Relaxed surfaces of Se4Al4Ge3Si (P3m1)

Miller indices refer to the conventional cell with roughly a = 3.8 Å, c = 22.7 Å. A slab's termination, or an adsorbate's site, needn't be the most stable one. Unless it was free, the lattice is the bulk crystal's, which may come from another functional.

A (0001) slab (4 Al, 3 Ge, 4 Se and 1 Si atoms), relaxed in r2SCAN+rVV10 with the first 5 atoms held:
12
Lattice="3.8299 0 0 -1.9149 3.3168 0 0 0 33.2718" pbc="T T F"
Ge 0 0 13.727
Ge 1.915 1.106 14.632
Al 1.915 1.106 17.083
Se 0 0 18.175
Se 1.915 1.106 21.528
Se 0 0 6.96
Al 0 2.211 8.054
Ge 0 2.211 10.51
Si 0 0 11.349
Al 0 0 22.632
Al 0 0 25.207
Se 1.915 1.106 26.312

A (11-20) slab (24 Al, 18 Ge, 24 Se and 6 Si atoms), relaxed in r2SCAN+rVV10:
72
Lattice="6.6335 0 0 0 22.6791 0 0 0 23.4947" pbc="T T F"
Ge 4.134 7.541 6.36
Ge 2.476 3.751 6.486
Se 0.008 0.176 6.927
Se 0.064 11.048 6.914
Se 4.367 14.549 6.977
Se 4.374 19.429 6.998
Ge 6.286 6.727 7.198
Si 0.366 4.461 7.325
Al 4.802 9.75 7.319
Al 1.858 1.521 7.375
Al 6.243 15.703 7.6
Al 6.247 18.258 7.604
Si 3.258 4.403 8.739
Ge 3.465 6.767 8.706
Se 3.272 0.091 8.821
Al 5.544 1.018 8.824
Ge 1.197 7.718 8.829
Al 1.153 10.195 8.807
Se 3.413 11.151 8.823
Al 3.346 15.677 8.831
Al 3.347 18.277 8.837
Ge 5.485 3.495 8.884
Se 1.171 14.472 8.935
Se 1.171 19.478 8.947
Ge 2.217 3.56 10.728
Ge 4.486 7.7 10.716
Se 6.632 0.025 10.816
Al 2.217 1.086 10.792
Si 6.626 4.402 10.814
Ge 0.086 6.775 10.808
Al 4.476 10.165 10.79
Se 0.068 11.201 10.8
Se 4.452 14.592 10.799
Al 0.042 15.669 10.812
Al 0.043 18.267 10.811
Se 4.456 19.35 10.804
Se 3.315 0.025 12.679
Al 5.534 1.086 12.703
Si 3.309 4.402 12.681
Ge 3.402 6.775 12.687
Al 1.159 10.165 12.705
Se 3.385 11.201 12.694
Se 1.136 14.592 12.696
Al 3.358 15.669 12.683
Al 3.36 18.267 12.684
Se 1.139 19.35 12.69
Ge 5.533 3.56 12.767
Ge 1.169 7.7 12.779
Se 4.488 19.478 14.548
Ge 2.168 3.495 14.61
Se 4.487 14.472 14.56
Se 6.589 0.091 14.673
Al 2.228 1.018 14.671
Ge 4.514 7.718 14.666
Al 4.47 10.195 14.687
Se 0.096 11.151 14.672
Al 0.029 15.677 14.664
Al 0.03 18.277 14.658
Si 6.575 4.403 14.755
Ge 0.148 6.767 14.788
Al 2.926 15.703 15.895
Al 2.931 18.258 15.891
Al 5.175 1.521 16.119
Si 3.682 4.461 16.17
Al 1.485 9.75 16.176
Ge 2.969 6.727 16.297
Se 1.05 14.549 16.518
Se 1.057 19.429 16.497
Se 3.325 0.176 16.567
Se 3.38 11.048 16.581
Ge 5.793 3.751 17.008
Ge 0.817 7.541 17.134

A (1 0 -1 10) slab (24 Al, 18 Ge, 24 Se and 6 Si atoms), relaxed in r2SCAN+rVV10 with the first 37 atoms held:
72
Lattice="3.8299 0 0 0 40.18 0 0 0 29.2704" pbc="T T F"
Al 1.915 34.417 12.231
Al 0 19.805 12.409
Ge 0 38.541 12.387
Ge 0 3.827 12.546
Se 0 11.814 12.474
Si 1.915 39.927 12.455
Se 1.915 31.974 12.576
Ge 1.915 5.251 12.669
Se 0 17.357 12.745
Al 1.915 23.996 12.662
Al 0 9.372 12.82
Se 0 25.533 12.95
Al 0 31.679 14.103
Se 1.915 9.076 14.346
Al 1.915 17.068 14.281
Ge 1.915 35.803 14.259
Si 0 37.189 14.327
Ge 1.915 1.09 14.418
Se 0 29.236 14.448
Ge 0 2.513 14.542
Al 0 21.258 14.534
Se 1.915 14.619 14.617
Al 1.915 6.634 14.692
Se 1.915 22.795 14.822
Al 1.915 28.941 15.975
Ge 0 33.065 16.131
Se 0 6.338 16.218
Al 0 14.33 16.153
Si 1.915 34.451 16.199
Se 1.915 26.498 16.321
Ge 0 38.532 16.29
Al 1.915 18.521 16.406
Ge 1.915 39.955 16.414
Se 0 11.881 16.489
Al 0 3.896 16.564
Se 0 20.057 16.694
Se 1.915 3.6 18.09
Se 0 0.044 6.966
Ge 0 8.633 8.182
Al 1.915 39.78 8.224
Se 1.915 37.369 8.878
Ge 1.915 9.921 9.031
Se 0 23.087 9.275
Ge 1.915 0.992 10.332
Al 0 37.14 10.339
Ge 1.915 6.352 10.449
Al 1.915 22.435 10.436
Ge 0 8.067 10.689
Se 0 34.703 10.746
Si 0 2.225 10.844
Se 1.915 20.024 10.903
Al 1.915 11.09 11.126
Al 0 26.894 17.883
Ge 1.915 36.01 17.954
Se 1.915 9.105 18.108
Al 1.915 11.607 18.058
Ge 1.915 30.334 18.058
Si 0 31.7 18.098
Al 0 15.855 18.23
Al 1.915 1.156 18.466
Ge 0 37.3 18.503
Se 1.915 17.357 18.568
Si 1.915 28.452 19.493
Al 0 9.144 19.605
Se 0 0.919 19.93
Al 1.915 13.19 20.121
Ge 0 27.239 20.295
Se 0 14.727 20.412
Al 0 38.692 20.603
Al 0 11.111 21.092
Se 1.915 38.263 21.868
Se 1.915 11.973 22.317

A (1 0 -1 10) slab (24 Al, 18 Ge, 24 Se and 6 Si atoms), relaxed in r2SCAN+rVV10 with the first 37 atoms held:
72
Lattice="3.8299 0 0 0 40.18 0 0 0 29.2704" pbc="T T F"
Al 1.915 34.417 12.231
Al 0 19.805 12.409
Ge 0 38.541 12.387
Ge 0 3.827 12.546
Se 0 11.814 12.474
Si 1.915 39.927 12.455
Se 1.915 31.974 12.576
Ge 1.915 5.251 12.669
Se 0 17.357 12.745
Al 1.915 23.996 12.662
Al 0 9.372 12.82
Se 0 25.533 12.95
Al 0 31.679 14.103
Se 1.915 9.076 14.346
Al 1.915 17.068 14.281
Ge 1.915 35.803 14.259
Si 0 37.189 14.327
Ge 1.915 1.09 14.418
Se 0 29.236 14.448
Ge 0 2.513 14.542
Al 0 21.258 14.534
Se 1.915 14.619 14.617
Al 1.915 6.634 14.692
Se 1.915 22.795 14.822
Al 1.915 28.941 15.975
Ge 0 33.065 16.131
Se 0 6.338 16.218
Al 0 14.33 16.153
Si 1.915 34.451 16.199
Se 1.915 26.498 16.321
Ge 0 38.532 16.29
Al 1.915 18.521 16.406
Ge 1.915 39.955 16.414
Se 0 11.881 16.489
Al 0 3.896 16.564
Se 0 20.057 16.694
Se 1.915 3.6 18.09
Se 0 0.049 6.964
Ge 0 8.638 8.184
Al 1.915 39.785 8.223
Se 1.915 37.373 8.877
Ge 1.915 9.924 9.037
Se 0 23.086 9.265
Ge 1.915 0.995 10.333
Al 0 37.142 10.338
Ge 1.915 6.335 10.442
Al 1.915 22.435 10.431
Ge 0 8.06 10.684
Se 0 34.704 10.745
Si 0 2.238 10.833
Se 1.915 20.026 10.902
Al 1.915 11.088 11.131
Al 0 26.864 17.867
Ge 1.915 30.391 18.036
Ge 1.915 36.002 17.961
Se 1.915 9.102 18.118
Al 1.915 11.601 18.064
Si 0 31.773 18.146
Al 0 15.854 18.23
Al 1.915 1.156 18.468
Ge 0 37.303 18.5
Se 1.915 17.358 18.567
Si 1.915 28.498 19.436
Al 0 9.141 19.616
Se 0 0.92 19.931
Al 1.915 13.185 20.124
Ge 0 27.269 20.253
Se 0 14.728 20.411
Al 0 38.691 20.603
Al 0 11.114 21.094
Se 1.915 38.266 21.87
Se 1.915 11.976 22.322

A (11-23) slab (24 Al, 18 Ge, 24 Se and 6 Si atoms), relaxed in r2SCAN+rVV10 with the first 28 atoms held:
72
Lattice="6.6335 0 0 3.3168 23.3954 0 0 0 26.0909" pbc="T T F"
Se 6.634 21.058 10.808
Al 3.317 13.795 10.944
Al 8.845 22.118 11.077
Al 4.422 7.946 11.438
Al 3.317 16.291 11.576
Ge 5.528 1.104 11.68
Se 6.634 9.005 11.706
Se 7.739 17.362 11.847
Si 3.317 1.917 11.886
Ge 3.317 4.222 12.47
Se 4.422 12.254 12.529
Ge 1.106 5.1 12.692
Se 3.317 20.587 12.664
Al 6.634 13.325 12.8
Al 5.528 21.648 12.933
Al 1.106 7.475 13.294
Al 6.634 15.82 13.432
Ge 2.211 0.634 13.536
Se 3.317 8.534 13.562
Si 6.634 1.446 13.742
Se 4.422 16.892 13.704
Ge 6.634 3.752 14.326
Se 7.739 11.784 14.385
Ge 4.422 4.63 14.548
Se 6.634 20.117 14.521
Al 3.317 12.855 14.656
Al 8.845 21.177 14.789
Al 4.422 7.005 15.15
Se 7.662 13.544 7.01
Se 6.63 22.191 7.083
Ge 5.778 2.371 7.592
Al 2.901 14.553 7.857
Al 8.475 23.381 7.863
Se 7.663 18.323 8.155
Ge 7.366 6.082 8.438
Si 3.648 2.858 8.538
Al 2.895 17.033 8.462
Se 4.46 13.045 8.862
Se 3.27 21.65 8.915
Ge 2.901 5.078 8.965
Al 6.636 14.24 9.066
Al 5.553 22.524 9.141
Al 6.645 16.772 9.68
Ge 2.163 1.511 9.805
Se 3.331 9.28 9.819
Si 6.563 2.397 9.935
Al 1.394 7.997 9.913
Se 4.457 17.904 10.054
Ge 6.747 4.693 10.495
Se 7.737 12.725 10.72
Ge 4.472 5.575 10.784
Al 3.327 15.376 15.344
Ge 5.457 0.156 15.392
Se 6.646 8.019 15.403
Se 7.773 16.557 15.529
Si 3.22 0.972 15.691
Al 6.158 12.623 15.97
Se 4.308 11.301 16.214
Ge 3.402 3.255 16.3
Al 5.205 21.148 16.269
Se 3.294 19.835 16.4
Ge 1.13 4.176 16.468
Al 6.193 15.092 16.567
Si 0.372 0.625 17.133
Al 1.08 6.566 17.094
Se 3.355 7.465 17.305
Se 4.321 16.086 17.418
Ge 5.81 23.102 17.684
Ge 6.263 2.782 17.804
Al 4.751 5.744 18.412
Ge 4.083 3.363 18.762
Se 6.62 6.94 19.134
